Relaxed structures from a DFT study of MgCp2 adsorbed on fluorinated wurtzite ZnO(10-10), with 11.9 F per nm²

They can include metastable forms and reference structures, such as a clean host or a free molecule. Learned potentials proposed many of the starting structures, and made any amorphous part.

A slab (C10F32H10MgO48Zn64), relaxed in r2SCAN+rVV10 with the first 72 atoms held:
165
Lattice="12.9027 0 0 0 10.3924 0 0 0 34" pbc="T T F"
F 0.228 5.084 5
F 6.679 5.086 5.002
F 0.231 10.291 5
F 6.679 10.28 5.001
F 3.348 4.795 5.56
F 9.8 4.792 5.567
F 3.35 9.99 5.565
F 9.803 9.985 5.575
Zn 5.143 0.086 6.165
Zn 11.598 0.092 6.163
Zn 5.142 5.278 6.165
Zn 11.596 5.282 6.166
Zn 1.609 5.006 6.352
Zn 8.059 5.004 6.354
Zn 1.609 10.204 6.354
Zn 8.057 10.197 6.355
O 4.894 1.881 6.752
O 11.345 1.885 6.753
O 4.891 7.072 6.755
O 11.343 7.074 6.755
F 1.657 1.815 6.924
F 8.106 1.809 6.923
F 1.655 7.01 6.924
F 8.105 7.008 6.924
Zn 6.365 2.623 7.646
Zn 12.816 2.628 7.646
O 0.067 4.546 7.565
O 6.515 4.541 7.564
Zn 6.362 7.818 7.645
Zn 12.815 7.821 7.645
O 0.065 9.74 7.562
O 6.511 9.736 7.564
Zn 3.394 2.386 7.68
Zn 9.843 2.387 7.68
Zn 3.392 7.582 7.68
Zn 9.842 7.583 7.68
F 2.96 4.326 7.984
F 9.396 4.321 7.989
F 2.952 9.521 7.987
F 9.393 9.515 7.994
Zn 0.012 5.168 9.414
Zn 6.463 5.165 9.413
Zn 0.011 10.362 9.412
Zn 6.462 10.361 9.413
O 0.015 1.943 9.505
O 6.466 1.941 9.506
O 0.015 7.141 9.506
O 6.466 7.138 9.506
O 3.229 1.921 9.574
O 9.68 1.92 9.573
O 3.228 7.118 9.574
O 9.68 7.115 9.574
Zn 3.212 5.186 9.766
Zn 9.664 5.185 9.766
Zn 3.213 10.382 9.767
Zn 9.664 10.382 9.767
Zn 1.595 2.583 10.441
Zn 4.875 2.57 10.447
Zn 8.046 2.583 10.441
Zn 11.327 2.569 10.447
Zn 1.595 7.781 10.441
Zn 4.876 7.765 10.447
Zn 8.047 7.78 10.441
Zn 11.326 7.766 10.447
O 1.552 4.545 10.519
O 4.884 4.542 10.481
O 8.002 4.544 10.52
O 11.336 4.541 10.481
O 1.551 9.742 10.519
O 4.884 9.737 10.481
O 8.002 9.741 10.52
O 11.336 9.738 10.481
O 4.88 1.947 12.34
O 7.995 1.946 12.307
O 11.321 1.945 12.335
O 1.552 1.957 12.305
Zn 11.322 5.182 12.346
O 8.071 7.142 12.281
O 11.351 7.147 12.306
O 1.579 7.167 12.331
Zn 4.908 10.367 12.346
Zn 11.322 10.361 12.348
Zn 1.56 5.2 12.373
Zn 4.92 5.173 12.351
Zn 8.004 5.186 12.389
O 4.928 7.156 12.368
Zn 1.565 10.383 12.379
Zn 8.006 10.376 12.385
Zn 3.212 2.624 13.038
Zn 9.651 2.613 13.048
Zn 3.25 7.78 13.083
Zn 9.683 7.762 13.116
O 9.674 4.545 13.241
O 3.232 4.565 13.214
O 3.237 9.724 13.216
O 9.664 9.716 13.232
O 6.451 4.533 13.346
O 12.894 4.558 13.317
O 12.895 9.737 13.322
Zn -0.001 2.588 13.378
Zn 6.461 2.574 13.422
Zn 6.542 7.756 13.421
Zn 12.889 7.766 13.375
O 6.444 9.727 13.367
F 2.953 1.765 14.818
F 9.421 1.765 14.832
F 2.982 6.984 14.943
F 10.082 6.966 14.879
Zn 3.413 4.993 15.111
Zn 9.81 4.988 15.148
O 7.14 7.01 15.076
Zn 3.407 10.218 15.082
Zn 9.806 10.206 15.116
Zn 12.75 0.074 15.154
O 6.487 1.901 15.248
O 0.033 1.981 15.224
Zn 12.762 5.18 15.182
Zn 6.409 5.298 15.232
O 12.901 7.12 15.239
Zn 6.307 10.359 15.231
F 1.651 4.404 15.811
F 1.632 9.701 15.811
F 8.132 4.309 15.919
O 4.923 4.512 16.036
F 8.089 9.766 15.999
O 11.308 4.445 16.109
O 11.304 9.707 16.062
Zn 1.525 7.726 16.223
O 4.803 9.735 16.167
Zn 1.568 2.414 16.435
Zn 8.035 2.337 16.469
Zn 11.438 7.857 16.488
Zn 5.144 2.697 16.569
Zn 7.898 7.77 16.625
Zn 11.543 2.634 16.652
F 3.323 2.345 17.216
F 9.768 2.109 17.282
F 9.674 7.53 17.327
F 2.904 7.714 17.592
F 0.182 2.284 17.791
F 6.617 2.394 17.812
F 0.246 7.976 17.793
F 6.459 8.047 17.849
Zn 4.678 8.934 17.885
H 12.863 4.983 18.014
H 2.64 4.55 18.193
H 4.328 0.976 18.843
C 1.999 4.984 18.947
C 0.604 5.219 18.851
H 1.68 0.768 19.106
Mg 1.647 7.332 19.108
C 3.795 0.144 19.281
C 2.416 0.06 19.462
C 4.411 9.39 19.922
C 0.168 5.778 20.077
C 2.422 5.391 20.233
H 5.455 9.321 20.208
H 12.054 6.05 20.322
C 2.151 9.316 20.267
C 3.364 8.66 20.549
H 3.429 5.32 20.615
H 1.188 9.084 20.718
C 1.291 5.879 20.933
H 3.504 7.817 21.208
H 1.281 6.243 21.951

A slab (C10F32H10MgO48Zn64), relaxed in r2SCAN+rVV10 with the first 72 atoms held:
165
Lattice="12.9027 0 0 0 10.3924 0 0 0 34" pbc="T T F"
F 0.228 5.084 5
F 6.679 5.086 5.002
F 0.231 10.291 5
F 6.679 10.28 5.001
F 3.348 4.795 5.56
F 9.8 4.792 5.567
F 3.35 9.99 5.565
F 9.803 9.985 5.575
Zn 5.143 0.086 6.165
Zn 11.598 0.092 6.163
Zn 5.142 5.278 6.165
Zn 11.596 5.282 6.166
Zn 1.609 5.006 6.352
Zn 8.059 5.004 6.354
Zn 1.609 10.204 6.354
Zn 8.057 10.197 6.355
O 4.894 1.881 6.752
O 11.345 1.885 6.753
O 4.891 7.072 6.755
O 11.343 7.074 6.755
F 1.657 1.815 6.924
F 8.106 1.809 6.923
F 1.655 7.01 6.924
F 8.105 7.008 6.924
Zn 6.365 2.623 7.646
Zn 12.816 2.628 7.646
O 0.067 4.546 7.565
O 6.515 4.541 7.564
Zn 6.362 7.818 7.645
Zn 12.815 7.821 7.645
O 0.065 9.74 7.562
O 6.511 9.736 7.564
Zn 3.394 2.386 7.68
Zn 9.843 2.387 7.68
Zn 3.392 7.582 7.68
Zn 9.842 7.583 7.68
F 2.96 4.326 7.984
F 9.396 4.321 7.989
F 2.952 9.521 7.987
F 9.393 9.515 7.994
Zn 0.012 5.168 9.414
Zn 6.463 5.165 9.413
Zn 0.011 10.362 9.412
Zn 6.462 10.361 9.413
O 0.015 1.943 9.505
O 6.466 1.941 9.506
O 0.015 7.141 9.506
O 6.466 7.138 9.506
O 3.229 1.921 9.574
O 9.68 1.92 9.573
O 3.228 7.118 9.574
O 9.68 7.115 9.574
Zn 3.212 5.186 9.766
Zn 9.664 5.185 9.766
Zn 3.213 10.382 9.767
Zn 9.664 10.382 9.767
Zn 1.595 2.583 10.441
Zn 4.875 2.57 10.447
Zn 8.046 2.583 10.441
Zn 11.327 2.569 10.447
Zn 1.595 7.781 10.441
Zn 4.876 7.765 10.447
Zn 8.047 7.78 10.441
Zn 11.326 7.766 10.447
O 1.552 4.545 10.519
O 4.884 4.542 10.481
O 8.002 4.544 10.52
O 11.336 4.541 10.481
O 1.551 9.742 10.519
O 4.884 9.737 10.481
O 8.002 9.741 10.52
O 11.336 9.738 10.481
O 1.544 1.954 12.311
O 4.881 1.952 12.343
O 7.989 1.96 12.308
O 11.327 1.954 12.342
Zn 4.925 5.185 12.339
Zn 11.335 5.195 12.341
O 1.575 7.164 12.342
O 8.064 7.161 12.296
O 11.376 7.16 12.323
Zn 4.898 10.37 12.346
Zn 11.327 10.37 12.341
Zn 1.552 5.198 12.369
Zn 8.006 5.204 12.376
O 4.922 7.164 12.369
Zn 1.559 10.377 12.376
Zn 7.989 10.39 12.375
Zn 3.208 2.61 13.043
Zn 9.652 2.636 13.023
Zn 3.241 7.776 13.111
Zn 9.699 7.792 13.087
O 3.237 4.556 13.175
O 9.675 4.567 13.218
O 3.234 9.725 13.203
O 9.655 9.742 13.205
O 6.458 4.547 13.337
O 12.892 4.546 13.318
O 12.887 9.727 13.305
Zn 0.003 2.575 13.411
Zn 6.458 2.586 13.428
Zn 0.018 7.759 13.445
Zn 6.529 7.77 13.432
O 6.437 9.741 13.365
F 2.938 1.75 14.832
F 9.408 1.835 14.825
F 10.023 7.001 14.872
Zn 3.432 5.013 15.049
F 3.036 6.996 14.971
Zn 9.809 5.011 15.119
O 7.008 7.069 15.146
Zn 3.324 10.174 15.087
Zn 9.784 10.278 15.07
Zn 6.292 0.002 15.216
Zn 12.775 0.017 15.15
Zn 12.756 5.202 15.171
Zn 6.418 5.291 15.211
O 0.048 1.93 15.261
O 6.492 1.93 15.259
O 0.003 7.124 15.325
F 1.664 4.369 15.707
F 1.589 9.448 15.673
F 8.134 4.352 15.91
O 4.917 4.493 16.001
F 8.081 9.82 15.963
O 11.258 9.771 16.035
O 11.296 4.467 16.079
O 4.774 9.829 16.159
Zn 1.604 2.428 16.419
Zn 11.37 7.915 16.427
Zn 8.048 2.375 16.472
Zn 1.523 7.535 16.535
Zn 5.134 2.685 16.592
Zn 11.557 2.664 16.62
Zn 7.861 7.855 16.633
F 9.795 2.131 17.277
F 3.329 2.333 17.264
F 9.63 7.582 17.32
H 4.66 6.203 17.397
H 2.166 5.431 17.506
Zn 4.521 8.696 17.624
F 6.647 2.503 17.814
F 0.241 2.691 17.774
F 0.057 8.295 17.78
F 6.494 8.327 17.895
C 2.492 6.359 17.977
C 3.923 6.622 18.075
F 2.679 9.474 18.068
Mg 1.105 9.267 19.12
H 11.743 0.91 19.181
C 1.951 6.699 19.275
C 4.179 7.163 19.342
H 0.923 6.534 19.573
H 5.16 7.393 19.739
C 12.424 0.416 19.859
H 1.279 1.786 19.892
C 2.95 7.226 20.065
C 0.808 0.88 20.24
H 11.274 9.001 20.473
C 12.171 9.598 20.55
H 2.841 7.594 21.074
C 1.351 10.344 21.163
C 0.397 9.308 21.354
H 2.31 0.033 21.652
H 0.498 8.463 22.021

A slab (C10F32H10MgO48Zn64), relaxed in r2SCAN+rVV10 with the first 72 atoms held:
165
Lattice="12.9027 0 0 0 10.3924 0 0 0 34" pbc="T T F"
F 0.228 5.084 5
F 6.679 5.086 5.002
F 0.231 10.291 5
F 6.679 10.28 5.001
F 3.348 4.795 5.56
F 9.8 4.792 5.567
F 3.35 9.99 5.565
F 9.803 9.985 5.575
Zn 5.143 0.086 6.165
Zn 11.598 0.092 6.163
Zn 5.142 5.278 6.165
Zn 11.596 5.282 6.166
Zn 1.609 5.006 6.352
Zn 8.059 5.004 6.354
Zn 1.609 10.204 6.354
Zn 8.057 10.197 6.355
O 4.894 1.881 6.752
O 11.345 1.885 6.753
O 4.891 7.072 6.755
O 11.343 7.074 6.755
F 1.657 1.815 6.924
F 8.106 1.809 6.923
F 1.655 7.01 6.924
F 8.105 7.008 6.924
Zn 6.365 2.623 7.646
Zn 12.816 2.628 7.646
O 0.067 4.546 7.565
O 6.515 4.541 7.564
Zn 6.362 7.818 7.645
Zn 12.815 7.821 7.645
O 0.065 9.74 7.562
O 6.511 9.736 7.564
Zn 3.394 2.386 7.68
Zn 9.843 2.387 7.68
Zn 3.392 7.582 7.68
Zn 9.842 7.583 7.68
F 2.96 4.326 7.984
F 9.396 4.321 7.989
F 2.952 9.521 7.987
F 9.393 9.515 7.994
Zn 0.012 5.168 9.414
Zn 6.463 5.165 9.413
Zn 0.011 10.362 9.412
Zn 6.462 10.361 9.413
O 0.015 1.943 9.505
O 6.466 1.941 9.506
O 0.015 7.141 9.506
O 6.466 7.138 9.506
O 3.229 1.921 9.574
O 9.68 1.92 9.573
O 3.228 7.118 9.574
O 9.68 7.115 9.574
Zn 3.212 5.186 9.766
Zn 9.664 5.185 9.766
Zn 3.213 10.382 9.767
Zn 9.664 10.382 9.767
Zn 1.595 2.583 10.441
Zn 4.875 2.57 10.447
Zn 8.046 2.583 10.441
Zn 11.327 2.569 10.447
Zn 1.595 7.781 10.441
Zn 4.876 7.765 10.447
Zn 8.047 7.78 10.441
Zn 11.326 7.766 10.447
O 1.552 4.545 10.519
O 4.884 4.542 10.481
O 8.002 4.544 10.52
O 11.336 4.541 10.481
O 1.551 9.742 10.519
O 4.884 9.737 10.481
O 8.002 9.741 10.52
O 11.336 9.738 10.481
O 1.583 1.962 12.317
O 4.885 1.951 12.33
O 11.362 1.964 12.309
Zn 4.908 5.194 12.339
O 1.561 7.148 12.31
O 8.04 7.13 12.34
O 4.899 7.157 12.325
O 11.333 7.157 12.299
Zn 4.887 10.372 12.333
Zn 11.362 10.378 12.331
O 8.004 1.974 12.355
Zn 1.536 5.192 12.377
Zn 8.052 5.168 12.417
Zn 11.3 5.198 12.362
Zn 1.559 10.383 12.37
Zn 8.007 10.386 12.36
Zn 3.238 2.639 13.05
Zn 9.687 2.576 13.066
Zn 3.23 7.785 13.05
O 9.697 9.797 13.13
O 3.221 4.574 13.214
Zn 9.672 7.812 13.171
O 3.223 9.736 13.202
Zn 0.02 2.595 13.338
O 6.451 4.527 13.336
O 9.701 4.505 13.349
O 0.006 9.701 13.302
O 6.442 9.744 13.32
Zn 6.441 2.563 13.444
O 12.867 4.565 13.38
Zn 12.895 7.723 13.399
Zn 6.492 7.754 13.457
F 10.47 6.821 14.776
F 3.085 1.824 14.88
F 9.949 1.802 14.88
F 2.998 7.018 14.872
F 8.442 8.369 14.902
Zn 6.242 0.003 15.132
Zn 3.331 5.079 15.104
Zn 9.579 10.091 15.068
Zn 3.353 10.187 15.076
Zn 12.684 10.323 15.134
O 0.051 1.875 15.165
Zn 6.175 5.153 15.175
Zn 12.807 5.253 15.229
O 6.143 7.079 15.243
O 6.23 1.971 15.285
Zn 9.968 4.982 15.252
O 0.146 7.15 15.277
F 8.124 5.278 15.847
F 1.625 4.366 15.856
F 1.602 9.758 15.857
O 11.149 9.723 16.002
O 4.727 4.429 16.124
O 4.792 9.741 16.121
F 7.978 0.083 16.239
Zn 11.427 2.42 16.275
H 8.91 3.189 16.294
Zn 1.479 2.373 16.367
O 11.448 4.426 16.351
Zn 7.866 7.296 16.45
Zn 4.691 2.573 16.525
Zn 1.514 7.779 16.514
Zn 11.41 7.883 16.46
Zn 4.986 7.909 16.625
Zn 7.344 1.872 16.953
F 9.686 7.226 17.2
C 9.019 2.889 17.337
F 3.202 7.524 17.346
H 10.12 0.869 17.403
F 3.003 2.118 17.399
F 0.048 2.632 17.739
F 0.031 8.242 17.668
C 10.002 1.886 17.777
F 6.562 7.66 17.799
F 5.793 1.912 18.007
H 8.323 4.755 18.334
C 8.895 3.84 18.384
Mg 12.094 4.27 18.381
H 1.576 6.24 18.415
C 10.343 2.229 19.094
C 0.905 5.692 19.06
H 12.122 7.12 19.418
C 9.678 3.421 19.456
H 2.079 3.843 19.456
C 12.575 6.163 19.611
H 10.964 1.63 19.746
C 1.218 4.458 19.673
H 9.726 3.895 20.422
C 0.188 4.149 20.586
C 12.147 5.205 20.558
H 0.14 3.267 21.208
H 11.274 5.299 21.185

A slab (C10F32H10MgO48Zn64), relaxed in r2SCAN+rVV10 with the first 72 atoms held:
165
Lattice="12.9027 0 0 0 10.3924 0 0 0 34" pbc="T T F"
F 0.228 5.084 5
F 6.679 5.086 5.002
F 0.231 10.291 5
F 6.679 10.28 5.001
F 3.348 4.795 5.56
F 9.8 4.792 5.567
F 3.35 9.99 5.565
F 9.803 9.985 5.575
Zn 5.143 0.086 6.165
Zn 11.598 0.092 6.163
Zn 5.142 5.278 6.165
Zn 11.596 5.282 6.166
Zn 1.609 5.006 6.352
Zn 8.059 5.004 6.354
Zn 1.609 10.204 6.354
Zn 8.057 10.197 6.355
O 4.894 1.881 6.752
O 11.345 1.885 6.753
O 4.891 7.072 6.755
O 11.343 7.074 6.755
F 1.657 1.815 6.924
F 8.106 1.809 6.923
F 1.655 7.01 6.924
F 8.105 7.008 6.924
Zn 6.365 2.623 7.646
Zn 12.816 2.628 7.646
O 0.067 4.546 7.565
O 6.515 4.541 7.564
Zn 6.362 7.818 7.645
Zn 12.815 7.821 7.645
O 0.065 9.74 7.562
O 6.511 9.736 7.564
Zn 3.394 2.386 7.68
Zn 9.843 2.387 7.68
Zn 3.392 7.582 7.68
Zn 9.842 7.583 7.68
F 2.96 4.326 7.984
F 9.396 4.321 7.989
F 2.952 9.521 7.987
F 9.393 9.515 7.994
Zn 0.012 5.168 9.414
Zn 6.463 5.165 9.413
Zn 0.011 10.362 9.412
Zn 6.462 10.361 9.413
O 0.015 1.943 9.505
O 6.466 1.941 9.506
O 0.015 7.141 9.506
O 6.466 7.138 9.506
O 3.229 1.921 9.574
O 9.68 1.92 9.573
O 3.228 7.118 9.574
O 9.68 7.115 9.574
Zn 3.212 5.186 9.766
Zn 9.664 5.185 9.766
Zn 3.213 10.382 9.767
Zn 9.664 10.382 9.767
Zn 1.595 2.583 10.441
Zn 4.875 2.57 10.447
Zn 8.046 2.583 10.441
Zn 11.327 2.569 10.447
Zn 1.595 7.781 10.441
Zn 4.876 7.765 10.447
Zn 8.047 7.78 10.441
Zn 11.326 7.766 10.447
O 1.552 4.545 10.519
O 4.884 4.542 10.481
O 8.002 4.544 10.52
O 11.336 4.541 10.481
O 1.551 9.742 10.519
O 4.884 9.737 10.481
O 8.002 9.741 10.52
O 11.336 9.738 10.481
O 4.892 1.921 12.342
O 8.029 1.925 12.293
O 1.551 1.954 12.315
O 11.314 1.956 12.318
Zn 4.908 5.189 12.346
Zn 11.325 5.188 12.348
O 1.581 7.177 12.318
O 8.07 7.159 12.304
O 11.365 7.154 12.311
Zn 11.31 10.378 12.336
Zn 1.557 5.213 12.376
Zn 8.016 5.199 12.386
O 4.907 7.167 12.36
Zn 4.893 10.336 12.353
Zn 1.571 10.376 12.38
Zn 7.981 10.357 12.388
Zn 3.229 2.644 12.993
Zn 9.65 2.616 13.073
Zn 3.234 7.744 13.147
Zn 9.703 7.783 13.102
O 3.229 4.565 13.194
O 9.657 9.734 13.226
Zn 12.875 2.611 13.341
O 6.452 4.548 13.318
O 9.675 4.555 13.253
O 12.894 4.576 13.339
O 3.233 9.71 13.28
O 12.884 9.759 13.303
Zn 6.492 2.599 13.373
Zn 6.515 7.692 13.45
Zn 0.014 7.783 13.386
O 6.42 9.678 13.382
F 2.906 1.897 14.831
F 9.702 1.827 14.889
F 2.983 6.871 14.917
F 10.051 6.999 14.887
Zn 12.683 0.025 15.136
Zn 3.432 4.954 15.125
Zn 9.792 10.217 15.104
Zn 3.356 10.28 15.1
Zn 6.355 0.049 15.168
O 6.76 1.936 15.151
O 12.805 1.967 15.197
Zn 9.815 5.018 15.156
Zn 12.759 5.314 15.184
O 6.909 6.924 15.151
O 0.061 7.223 15.244
Zn 6.341 5.13 15.27
F 1.622 4.489 15.845
F 1.58 9.816 15.826
O 4.881 4.146 15.931
F 8.066 9.711 15.91
F 8.154 4.383 15.992
O 11.335 4.51 16.11
O 11.254 9.72 16.109
Zn 1.47 2.508 16.166
O 4.77 0.251 16.258
Zn 5.072 2.308 16.468
Zn 8.052 2.406 16.529
Zn 1.45 7.8 16.501
Zn 11.35 7.86 16.548
Zn 11.471 2.669 16.556
Zn 7.743 7.774 16.609
F 3.184 8.12 17.188
F 9.501 7.544 17.307
F 9.768 2.214 17.372
F 2.953 2.416 17.405
F 6.248 8.458 17.651
F 6.558 2.281 17.778
F 0.286 2.38 17.822
F 12.88 7.716 17.782
Zn 4.572 9.418 17.872
H 1.893 0.264 18.05
H 2.924 5.317 18.934
C 2.346 0.108 19.025
H 4.394 1.083 19.124
Mg 1.862 2.406 19.105
C 3.789 0.197 19.325
H 0.34 5.032 19.613
C 2.529 4.619 19.66
C 1.169 4.471 20.021
H 0.748 9.332 19.979
C 1.768 9.693 19.999
H 4.367 3.589 20.395
C 3.293 3.707 20.433
C 3.956 9.889 20.573
C 1.088 3.464 21.016
C 2.748 9.338 20.955
H 4.88 9.86 21.133
C 2.405 2.997 21.276
H 0.188 3.133 21.515
H 2.576 8.727 21.828
H 2.679 2.233 21.99

The free adsorbate (C10H10Mg), relaxed in r2SCAN+rVV10:
21
C10H10Mg
Mg 0.004 0 -0.01
C 1.803 1.44 0.269
C 0.927 1.622 1.368
C -0.302 2.124 0.87
C -0.184 2.254 -0.537
C 1.117 1.831 -0.908
H 2.82 1.081 0.322
H 1.158 1.424 2.405
H -1.17 2.378 1.46
H -0.947 2.624 -1.206
H 1.521 1.822 -1.91
C -1.777 -1.484 0.1
C -1.256 -1.533 -1.217
C 0.072 -2.026 -1.145
C 0.371 -2.282 0.217
C -0.772 -1.947 0.987
H -2.77 -1.165 0.379
H -1.782 -1.256 -2.119
H 0.735 -2.19 -1.982
H 1.301 -2.676 0.6
H -0.866 -2.042 2.058
